Relaxed surfaces of TaAg3O4 (I-43m)

Miller indices refer to the conventional cell with roughly a = 9.3 Å. A slab's termination, or an adsorbate's site, needn't be the most stable one. Unless it was free, the lattice is the bulk crystal's, which may come from another functional.

A (100) slab (36 Ag, 48 O and 12 Ta atoms), relaxed in r2SCAN with the first 46 atoms held:
96
Lattice="9.5085 0 0 0 9.5085 0 0 0 29.1628" pbc="T T F"
Ag 1.228 1.228 12.204
Ag 8.28 8.28 12.204
O 5.679 3.83 12.259
O 3.83 5.679 12.259
O 3.71 1.682 12.378
O 1.682 3.71 12.378
O 7.826 5.799 12.378
O 5.799 7.826 12.378
Ta 3.573 3.573 12.515
Ta 5.935 5.935 12.515
Ag 5.982 0.87 12.562
Ag 8.638 3.526 12.562
Ag 0.87 5.982 12.562
Ag 3.526 8.638 12.562
O 8.464 1.044 13.016
O 1.044 8.464 13.016
O 3.71 3.71 14.406
O 5.799 5.799 14.406
Ag 3.884 1.228 14.86
Ta 8.327 1.181 14.907
Ag 1.228 3.884 14.86
Ag 8.28 5.624 14.86
Ta 1.181 8.327 14.907
Ag 5.624 8.28 14.86
O 6.436 1.044 15.044
O 8.464 3.072 15.044
O 1.044 6.436 15.044
O 3.072 8.464 15.044
O 0.925 0.925 15.164
Ag 5.982 3.526 15.218
Ag 3.526 5.982 15.218
O 8.584 8.584 15.164
O 8.584 0.925 17.013
Ag 3.526 3.526 16.959
Ag 5.982 5.982 16.959
O 0.925 8.584 17.013
O 3.072 1.044 17.133
O 1.044 3.072 17.133
O 8.464 6.436 17.133
O 6.436 8.464 17.133
Ta 1.181 1.181 17.269
Ag 5.624 1.228 17.316
Ag 8.28 3.884 17.316
Ag 1.228 5.624 17.316
Ag 3.884 8.28 17.316
Ta 8.327 8.327 17.269
O 8.197 6.222 7.023
O 6.222 8.197 7.023
O 8.358 0.515 7.359
O 0.515 8.358 7.359
Ag 9.161 4.44 7.454
Ag 5.891 5.891 7.501
Ag 4.44 9.161 7.454
Ta 8.019 8.019 7.614
Ag 7.067 2.138 7.651
Ag 2.138 7.067 7.651
O 2.616 0.569 7.886
O 0.569 2.616 7.886
Ta 0.759 0.759 8.088
O 5.9 3.786 8.25
O 3.786 5.9 8.25
O 7.881 7.881 9.446
O 0.504 0.504 9.928
Ag 3.45 1.253 9.9
Ag 1.253 3.45 9.9
Ag 8.696 5.746 10.005
Ag 5.746 8.696 10.005
Ta 5.972 3.601 10.13
Ta 3.601 5.972 10.13
O 5.735 1.704 10.308
O 1.704 5.735 10.308
Ag 7.916 1.086 10.39
O 7.831 3.679 10.384
O 3.821 3.821 10.431
O 5.666 5.666 10.424
O 3.679 7.831 10.384
Ag 1.086 7.916 10.39
O 5.843 3.577 17.921
O 3.577 5.843 17.921
O 1.042 1.042 19.171
O 8.504 8.504 19.18
Ag 3.546 1.652 19.373
Ag 1.652 3.546 19.373
Ag 8.186 1.375 19.541
Ag 1.375 8.186 19.541
Ta 5.997 3.721 19.77
Ta 3.721 5.997 19.77
Ag 7.085 7.085 19.848
O 7.824 4.173 19.915
O 4.173 7.824 19.915
O 3.959 3.959 20.056
Ag 9.468 5.439 20.159
Ag 5.439 9.468 20.159
O 5.634 5.634 20.367
O 6.09 1.961 20.482
O 1.961 6.09 20.482

A (310) slab (48 Ag, 64 O and 16 Ta atoms), relaxed in r2SCAN with the first 44 atoms held:
128
Lattice="9.5085 0 0 -4.7543 15.0343 0 0 0 27.0539" pbc="T T F"
Ag 5.982 2.944 11.586
O -1.044 3.429 11.565
O -3.83 12.612 11.69
O 1.682 12.688 11.841
Ag 3.884 5.237 11.974
Ta -1.181 5.267 12.033
Ta 3.573 12.774 12.014
Ag -0.87 12.804 12.073
O 6.436 5.353 12.206
O 0.925 5.429 12.357
Ag 5.982 0.063 12.461
O 3.71 14.612 12.482
Ta 1.181 7.508 12.78
Ag 5.624 7.567 12.75
Ag 1.228 0.29 12.913
O -0.925 7.183 12.942
O 3.072 7.335 12.866
O 5.799 10.065 13.104
Ag 3.526 2.393 13.237
O -1.044 15.015 13.289
Ag 8.28 1.941 13.464
O 1.044 2.769 13.546
O 1.044 9.258 13.508
Ag -1.228 10.087 13.59
Ag 3.526 9.634 13.817
O 3.71 12.047 13.765
O 5.799 1.962 13.949
O -0.925 4.844 14.112
Ag 1.228 11.738 14.141
O 3.072 4.693 14.187
Ta 1.181 4.52 14.274
Ag 5.624 4.46 14.304
Ag -3.526 11.964 14.593
O -1.044 12.45 14.572
O 0.925 6.598 14.696
O 6.436 6.674 14.848
Ta -1.181 6.761 15.021
Ta -1.181 14.287 15.04
Ag 3.884 14.258 14.98
Ag 3.884 6.79 15.08
O -3.072 14.374 15.213
O 0.925 14.45 15.364
O -1.044 8.598 15.489
Ag 5.982 9.084 15.467
O -0.938 8.804 7.282
Ag -1.349 14.292 7.476
O 5.398 0.112 7.59
O 3.642 2.213 7.935
Ag -2.922 9.296 7.852
Ag 0.6 9.933 7.927
O -3.525 14.098 7.879
Ag 1.549 1.315 7.97
O 1.491 3.892 8.113
O 4.442 9.69 8.194
Ag 1.294 13.243 8.163
Ag -0.415 3.155 8.419
O 5.307 3.781 8.468
O 3.541 5.933 8.538
O 2.081 11.309 8.481
Ta 5.497 1.74 8.569
O 7.361 2.023 8.623
Ag -0.849 7.209 8.569
Ta 3.271 4.053 8.702
Ag -1.071 11.677 8.917
Ta 3.842 11.096 9.178
Ag 6.812 4.962 9.269
O 5.825 11.547 9.364
Ag 4.851 7.36 9.455
Ag 2.008 6.99 9.575
Ta -3.592 13.625 9.689
O 3.886 13.094 9.843
O -1.739 13.478 10.035
O -1.028 5.901 10.23
O 5.159 1.266 10.34
Ag 8.182 1.033 10.529
O 3.177 3.701 10.512
O 0.884 0.266 10.554
O 5.83 8.899 10.563
Ag 3.031 0.916 10.749
Ag -1.471 8.352 10.935
Ag 1.094 2.982 11.018
O 0.928 8.126 10.977
O 3.805 10.728 11.04
Ag 0.95 10.529 11.068
O -1.566 10.775 11.19
Ta 6.084 10.619 11.328
Ta 6.084 1.408 15.726
O 7.943 1.253 15.864
O 3.805 1.3 16.013
Ag 0.95 1.498 15.986
Ag 1.094 9.045 16.036
Ag 8.037 3.675 16.119
O 0.928 3.902 16.077
Ag 3.031 11.111 16.305
O 5.83 3.128 16.49
O 3.177 8.326 16.541
Ag -1.327 10.994 16.525
O 0.884 11.761 16.5
O 5.159 10.761 16.713
O -1.028 6.126 16.824
O 3.016 13.584 17.019
O -0.869 13.967 17.211
Ta 1.163 13.437 17.365
Ag 2.008 5.037 17.479
Ag 4.851 4.667 17.599
O 5.825 0.481 17.69
Ag 6.812 7.065 17.784
Ta 3.842 0.931 17.876
Ag 8.437 0.351 18.137
Ta 3.271 7.974 18.351
O -2.147 10.004 18.43
Ag -0.849 4.819 18.485
O 3.541 6.095 18.516
Ta 5.497 10.287 18.485
O 2.081 0.718 18.573
O 5.307 8.246 18.586
Ag -0.415 8.872 18.635
O 4.442 2.337 18.86
O 1.491 8.136 18.941
Ag -3.46 13.819 18.891
Ag 0.6 2.095 19.127
O 3.642 9.814 19.119
Ag 1.549 10.712 19.084
Ag 6.587 2.731 19.202
O 1.23 12.964 19.175
O 5.398 11.915 19.464
Ag 3.405 12.769 19.578
O -0.938 3.223 19.772

A (100) slab (36 Ag, 48 O and 12 Ta atoms), relaxed in r2SCAN with the first 32 atoms held:
96
Lattice="9.5085 0 0 0 9.5085 0 0 0 27.4225" pbc="T T F"
Ag 1.228 1.228 12.204
Ag 8.28 8.28 12.204
O 5.679 3.83 12.259
O 3.83 5.679 12.259
O 3.71 1.682 12.378
O 1.682 3.71 12.378
O 7.826 5.799 12.378
O 5.799 7.826 12.378
Ta 3.573 3.573 12.515
Ta 5.935 5.935 12.515
Ag 5.982 0.87 12.562
Ag 8.638 3.526 12.562
Ag 0.87 5.982 12.562
Ag 3.526 8.638 12.562
O 8.464 1.044 13.016
O 1.044 8.464 13.016
O 3.71 3.71 14.406
O 5.799 5.799 14.406
Ag 3.884 1.228 14.86
Ta 8.327 1.181 14.907
Ag 1.228 3.884 14.86
Ag 8.28 5.624 14.86
Ta 1.181 8.327 14.907
Ag 5.624 8.28 14.86
O 6.436 1.044 15.044
O 8.464 3.072 15.044
O 1.044 6.436 15.044
O 3.072 8.464 15.044
O 0.925 0.925 15.164
Ag 5.982 3.526 15.218
Ag 3.526 5.982 15.218
O 8.584 8.584 15.164
O 2.957 0.904 7.457
O 0.904 2.957 7.457
O 8.604 6.552 7.457
O 6.552 8.604 7.457
O 8.65 0.859 7.586
O 0.859 8.65 7.586
Ag 6.006 1.286 7.726
Ag 8.222 3.502 7.726
Ag 1.286 6.006 7.726
Ag 3.502 8.222 7.726
Ta 1.118 1.118 7.942
Ag 3.37 3.37 7.887
Ag 6.139 6.139 7.887
Ta 8.39 8.39 7.942
O 5.874 3.635 8.229
O 3.635 5.874 8.229
O 1.161 1.161 9.808
O 8.348 8.348 9.808
Ag 3.681 0.975 9.856
Ag 0.975 3.681 9.856
Ag 8.534 5.827 9.856
Ag 5.827 8.534 9.856
Ta 5.958 3.551 10.162
Ta 3.551 5.958 10.162
O 5.821 1.674 10.344
O 7.834 3.687 10.344
O 1.674 5.821 10.344
O 3.687 7.834 10.344
O 3.838 3.838 10.379
O 5.67 5.67 10.379
Ag 8.277 1.232 10.557
Ag 1.232 8.277 10.557
Ag 3.523 3.523 16.865
Ag 5.986 5.986 16.865
O 8.593 0.916 17.044
O 0.916 8.593 17.044
O 3.08 1.067 17.079
O 1.067 3.08 17.079
O 8.442 6.429 17.079
O 6.429 8.442 17.079
Ta 1.204 1.204 17.26
Ta 8.305 8.305 17.26
Ag 5.729 1.073 17.567
O 5.915 3.594 17.614
Ag 8.436 3.779 17.567
Ag 1.073 5.729 17.567
O 3.594 5.915 17.614
Ag 3.779 8.436 17.567
O 1.12 1.12 19.193
O 8.389 8.389 19.193
Ag 8.124 1.384 19.536
Ta 5.872 3.636 19.481
Ta 3.636 5.872 19.481
Ag 1.384 8.124 19.536
Ag 3.468 1.252 19.696
Ag 1.252 3.468 19.696
Ag 8.257 6.04 19.696
Ag 6.04 8.257 19.696
O 3.896 3.896 19.836
O 5.613 5.613 19.836
O 5.659 1.798 19.966
O 7.711 3.85 19.966
O 1.798 5.659 19.966
O 3.85 7.711 19.966

A (211) slab (36 Ag, 48 O and 12 Ta atoms), relaxed in r2SCAN with the first 38 atoms held:
96
Lattice="8.2346 0 0 0 13.4471 0 0 0 26.5455" pbc="T T F"
O 6.024 1.308 11.295
Ag 2.243 4.845 11.332
Ag 2.243 8.602 11.332
O 6.024 12.14 11.295
Ag 1.829 1.878 11.624
Ag 1.829 11.569 11.624
O 6.461 5.247 11.913
O 6.461 8.2 11.913
O 0.235 0 12.196
Ag 4.574 6.724 12.253
Ta 4.808 0 12.468
Ag 4.665 3.615 12.627
Ag 4.665 9.832 12.627
O 0.568 3.813 12.741
O 0.568 9.634 12.741
O 0.534 6.724 12.912
O 3.716 1.434 13.073
O 3.716 12.013 13.073
Ta 7.553 5.053 13.457
Ta 7.553 8.394 13.457
O 2.98 5.29 13.594
O 2.98 8.157 13.594
Ag 7.732 1.737 13.711
Ag 7.732 11.71 13.711
O 6.058 0 13.901
Ag 1.92 0 14.129
Ag 2.243 3.109 14.34
Ag 2.243 10.338 14.34
O 6.461 3.813 14.397
Ta 2.046 6.724 14.422
O 6.633 6.724 14.422
O 6.461 9.634 14.397
Ag 4.987 1.878 15.214
O 0.534 5.416 15.176
O 0.534 8.031 15.176
Ag 4.987 11.569 15.214
Ag 4.574 4.845 15.506
Ag 4.574 8.602 15.506
O 1.499 4.785 7.349
O 7.471 6.787 7.417
Ag 2.881 3.252 7.705
Ag 6.418 4.904 7.978
O 2.165 7.768 7.985
O 3.599 1.334 8.093
Ag 6.552 8.581 8.131
Ta 0.949 6.372 8.151
Ag 2.655 9.791 8.205
Ag 0.245 3.046 8.35
O 3.386 11.787 8.275
O 6.01 2.91 8.717
O 5.895 10.406 8.826
Ag 1.887 13.309 8.792
O 5.979 13.369 9.063
Ag 4.051 7.471 9.415
Ta 4.828 1.575 9.48
O 0.276 1.245 9.586
Ta 4.74 11.665 9.591
O 0.209 11.815 9.843
Ag 4.486 4.853 9.893
O 0.746 6.009 9.93
Ag 6.648 6.717 10.18
O 3.751 2.808 10.524
Ta 7.518 13.315 10.513
Ag 7.491 9.883 10.591
O 3.89 13.429 10.56
O 3.735 10.471 10.673
Ag 7.295 3.272 10.901
O 1.17 12.04 15.672
O 3.105 6.611 15.996
O 1.753 2.394 16.375
Ta 7.635 6.682 16.369
O 3.765 13.073 16.383
Ag 7.984 1.686 16.528
O 3.081 10.311 16.559
Ag 7.448 12.256 16.588
O 6.401 8.022 17.027
O 6.032 1.194 17.117
O 6.652 5.276 17.188
Ag 2.116 8.599 17.431
Ta 2.054 11.929 17.487
Ag 5.392 3.314 17.661
O 0.741 6.92 17.697
Ag 7.638 9.563 17.745
Ag 4.535 6.912 17.822
Ag 4.94 10.098 17.944
Ta 4.783 13.332 17.942
O 1.535 0.24 18.003
Ag 2.144 5.392 17.985
Ta 2.242 2.121 18.209
O 3.347 3.754 18.218
Ag 7.948 4.033 18.317
O 6.165 12.096 18.289
O 0.872 10.848 18.378
O 3.548 11.965 18.719
O 3.873 1.258 18.925
O 0.937 2.721 19.34

A (110) slab (24 Ag, 32 O and 8 Ta atoms), relaxed in r2SCAN with the first 24 atoms held:
64
Lattice="8.2346 0 0 -2.7449 7.7637 0 0 0 27.8409" pbc="T T F"
O 0.534 0.755 11.866
O 6.461 2.533 11.993
O 3.716 5.255 12.036
O 0.235 6.936 11.993
Ta 4.808 6.799 12.229
Ag 2.243 3.171 12.295
Ag 4.574 1.084 12.437
Ag -0.502 4.674 12.437
O 6.058 6.083 13.469
O 3.716 7.739 13.469
Ag 4.987 3.8 13.667
Ag 1.92 5.969 13.667
Ag 7.41 2.087 14.174
Ag -0.502 7.682 14.174
O 3.313 2.201 14.371
O 0.971 3.857 14.371
Ag 4.987 0.792 15.404
Ag -0.916 4.966 15.404
Ag 4.987 7.053 15.545
Ta 2.063 2.917 15.612
O 0.971 1.373 15.805
O 5.724 3.054 15.848
O 0.971 6.415 15.848
O 3.279 4.637 15.975
O 5.989 6.025 7.385
O 3.684 7.655 7.385
Ag 6.194 4.035 7.816
Ag 1.739 7.185 7.816
Ta 4.842 6.848 8.541
O 6.585 2.336 8.938
O 0.007 6.987 8.938
O 3.786 5.355 9.065
O 0.482 0.682 9.238
Ag 4.602 1.66 9.363
Ag 0.031 4.893 9.363
Ag 2.596 3.671 9.456
Ta 7.523 1.823 10.51
Ta -0.788 7.701 10.51
O 6.624 0.007 10.597
O 2.847 1.634 10.566
O 0.592 3.228 10.566
Ag 5.242 4.04 10.628
O -2.201 6.247 10.597
Ag 2.062 6.289 10.628
Ag 2.497 0.159 17.213
Ag -0.683 2.407 17.213
O 3.289 2.365 17.244
O 1.134 3.889 17.244
Ta 4.701 3.819 17.331
O 5.591 5.516 17.275
Ta 2.033 5.705 17.331
O 3.337 7.11 17.275
Ag 5.341 7.553 18.385
Ag 5.521 1.011 18.478
Ag -0.887 5.542 18.478
O 3.227 4.563 18.603
O 1.042 1.473 18.776
O 5.497 3.105 18.903
O 1.095 6.217 18.903
Ta 2.097 2.966 19.3
Ag 3.449 0.153 20.025
Ag -1.005 3.303 20.025
O 3.244 2.143 20.455
O 0.939 3.773 20.455
